Relaxed crystal structures

NiSi3 (P21/m), relaxed in r2SCAN+rVV10:
{"group": "P2_1/m", "cell": {"a": 3.798, "b": 3.765, "c": 7.78, "beta": 90.18}, "sites": [["Ni", "2e", 0.2481, 0.25, 0.1776], ["Si", "2e", 0.6841, 0.25, 0.6513], ["Si", "2e", 0.7508, 0.25, 0.0001], ["Si", "2e", 0.7617, 0.25, 0.3488]]}

KNi3Si6 (P-3m1), relaxed in r2SCAN+rVV10:
{"group": "P-3m1", "cell": {"a": 3.807, "c": 12.551}, "sites": [["K", "1b", 0, 0, 0.5], ["Ni", "1a", 0, 0, 0], ["Ni", "2d", "1/3", "2/3", 0.2416], ["Si", "2d", "1/3", "2/3", 0.0607], ["Si", "2c", 0, 0, 0.1882], ["Si", "2d", "2/3", "1/3", 0.3016]]}

NaNiPtSi3 (P-3m1), relaxed in r2SCAN+rVV10:
{"group": "P-3m1", "cell": {"a": 3.692, "c": 17.777}, "sites": [["Si", "2d", "1/3", "2/3", 0.0421], ["Ni", "2d", "2/3", "1/3", 0.0866], ["Si", "2c", 0, 0, 0.1404], ["Pt", "2d", "2/3", "1/3", 0.2313], ["Si", "2d", "1/3", "2/3", 0.2933], ["Na", "2d", "2/3", "1/3", 0.4112]]}

Na2NiPt2Si3 (P3m1), relaxed in r2SCAN+rVV10:
{"group": "P3m1", "cell": {"a": 3.894, "c": 11.974}, "sites": [["Ni", "1b", "1/3", "2/3", 0.5], ["Si", "1c", "2/3", "1/3", 0.5086], ["Pt", "1a", 0, 0, 0.6301], ["Pt", "1a", 0, 0, 0.3663], ["Si", "1b", "1/3", "2/3", 0.7066], ["Si", "1b", "1/3", "2/3", 0.3011], ["Na", "1a", 0, 0, 0.8788], ["Na", "1c", "2/3", "1/3", 0.1435]]}

Na2NiRh3Si4 (Pmm2), relaxed in r2SCAN+rVV10:
{"group": "Pmm2", "cell": {"a": 4.039, "b": 3.961, "c": 9.893}, "sites": [["Ni", "1b", 0, 0.5, 0.645], ["Rh", "1c", 0.5, 0, 0.6534], ["Rh", "1b", 0, 0.5, 0.3631], ["Rh", "1c", 0.5, 0, 0.3611], ["Si", "1a", 0, 0, 0.5021], ["Si", "1d", 0.5, 0.5, 0.5196], ["Si", "1a", 0, 0, 0.7883], ["Si", "1d", 0.5, 0.5, 0.2169], ["Na", "1d", 0.5, 0.5, 0.8966], ["Na", "1a", 0, 0, 0.109]]}

Na2Ni2Rh2AlSi3 (P4mm), relaxed in r2SCAN+rVV10:
{"group": "P4mm", "cell": {"a": 4.033, "c": 9.586}, "sites": [["Ni", "2c", 0.5, 0, 0.643], ["Rh", "2c", 0.5, 0, 0.344], ["Si", "1a", 0, 0, 0.4937], ["Al", "1b", 0.5, 0.5, 0.5117], ["Si", "1a", 0, 0, 0.7634], ["Si", "1b", 0.5, 0.5, 0.2082], ["Na", "1b", 0.5, 0.5, 0.8746], ["Na", "1a", 0, 0, 0.0927]]}

KNaNi2Rh2AlSi3 (P4mm), relaxed in r2SCAN+rVV10:
{"group": "P4mm", "cell": {"a": 4.049, "c": 10.532}, "sites": [["Ni", "2c", 0.5, 0, 0.6255], ["Rh", "2c", 0.5, 0, 0.3544], ["Si", "1a", 0, 0, 0.488], ["Al", "1b", 0.5, 0.5, 0.5065], ["Si", "1a", 0, 0, 0.7331], ["Si", "1b", 0.5, 0.5, 0.2328], ["Na", "1b", 0.5, 0.5, 0.8294], ["K", "1a", 0, 0, 0.0746]]}

KNaNi2Rh2AlSi3 (P4mm), relaxed in r2SCAN:
{"group": "P4mm", "cell": {"a": 4.057, "c": 10.739}, "sites": [["Ni", "2c", 0.5, 0, 0.6242], ["Rh", "2c", 0.5, 0, 0.3578], ["Si", "1a", 0, 0, 0.4893], ["Al", "1b", 0.5, 0.5, 0.5072], ["Si", "1a", 0, 0, 0.73], ["Si", "1b", 0.5, 0.5, 0.2393], ["Na", "1b", 0.5, 0.5, 0.8245], ["K", "1a", 0, 0, 0.0791]]}

NaRhSi (P4/nmm), relaxed in r2SCAN+rVV10:
{"group": "P4/nmm", "origin": 2, "cell": {"a": 4.054, "c": 6.786}, "sites": [["Rh", "2a", 0.75, 0.25, 0], ["Si", "2c", 0.25, 0.25, 0.1789], ["Na", "2c", 0.25, 0.25, 0.6502]]}

RbNaNi2Rh2AlSi3 (P4mm), relaxed in r2SCAN+rVV10:
{"group": "P4mm", "cell": {"a": 4.048, "c": 11.091}, "sites": [["Ni", "2c", 0.5, 0, 0.6205], ["Rh", "2c", 0.5, 0, 0.3632], ["Si", "1a", 0, 0, 0.4902], ["Al", "1b", 0.5, 0.5, 0.5077], ["Si", "1a", 0, 0, 0.7237], ["Si", "1b", 0.5, 0.5, 0.2486], ["Na", "1b", 0.5, 0.5, 0.8121], ["Rb", "1a", 0, 0, 0.0746]]}

RbNaNi2RhPtAl2Si2 (Pmm2), relaxed in r2SCAN+rVV10:
{"group": "Pmm2", "cell": {"a": 4.05, "b": 4.06, "c": 11.113}, "sites": [["Ni", "1b", 0, 0.5, 0.623], ["Ni", "1c", 0.5, 0, 0.6258], ["Rh", "1b", 0, 0.5, 0.3475], ["Pt", "1c", 0.5, 0, 0.3473], ["Al", "1a", 0, 0, 0.4869], ["Al", "1d", 0.5, 0.5, 0.5048], ["Si", "1a", 0, 0, 0.7236], ["Si", "1d", 0.5, 0.5, 0.2308], ["Na", "1d", 0.5, 0.5, 0.8137], ["Rb", "1a", 0, 0, 0.0637]]}

RbNaNi2Rh2AlSi3 (Pmm2), relaxed in r2SCAN+rVV10:
{"group": "Pmm2", "cell": {"a": 3.987, "b": 3.795, "c": 12.027}, "sites": [["Ni", "1b", 0, 0.5, 0.62], ["Rh", "1c", 0.5, 0, 0.6294], ["Rh", "1b", 0, 0.5, 0.3672], ["Ni", "1c", 0.5, 0, 0.3694], ["Si", "1a", 0, 0, 0.4914], ["Al", "1d", 0.5, 0.5, 0.5007], ["Si", "1a", 0, 0, 0.7399], ["Si", "1d", 0.5, 0.5, 0.256], ["Na", "1d", 0.5, 0.5, 0.8291], ["Rb", "1a", 0, 0, 0.088]]}

RbNaNi2Ir2AlSi3 (P4mm), relaxed in r2SCAN+rVV10:
{"group": "P4mm", "cell": {"a": 4.058, "c": 11.013}, "sites": [["Ni", "2c", 0.5, 0, 0.6205], ["Ir", "2c", 0.5, 0, 0.3599], ["Si", "1a", 0, 0, 0.486], ["Al", "1b", 0.5, 0.5, 0.5075], ["Si", "1a", 0, 0, 0.7218], ["Si", "1b", 0.5, 0.5, 0.2399], ["Na", "1b", 0.5, 0.5, 0.8125], ["Rb", "1a", 0, 0, 0.0709]]}

KNaNi2Rh2AlSi3 (P4mm), relaxed in r2SCAN+rVV10:
{"group": "P4mm", "cell": {"a": 4.046, "c": 10.982}, "sites": [["Rh", "2c", 0.5, 0, 0], ["Si", "1a", 0, 0, 0.1105], ["Na", "1b", 0.5, 0.5, 0.2241], ["Al", "1a", 0, 0, 0.3417], ["Ni", "2c", 0.5, 0, 0.4533], ["Si", "1b", 0.5, 0.5, 0.5337], ["K", "1a", 0, 0, 0.7172], ["Si", "1b", 0.5, 0.5, 0.8945]]}

KNaNi2Rh2AlSi3 (P4/nmm), relaxed in r2SCAN+rVV10:
{"group": "P4/nmm", "origin": 2, "cell": {"a": 4.034, "c": 22.348}, "sites": [["K", "2c", 0.25, 0.25, 0.0895], ["Si", "2c", 0.25, 0.25, 0.8315], ["Rh", "4f", 0.75, 0.25, 0.2255], ["Si", "2c", 0.25, 0.25, 0.2891], ["Al", "2c", 0.25, 0.25, 0.7023], ["Ni", "4f", 0.75, 0.25, 0.3539], ["Si", "2c", 0.25, 0.25, 0.405], ["Na", "2c", 0.25, 0.25, 0.5464]]}
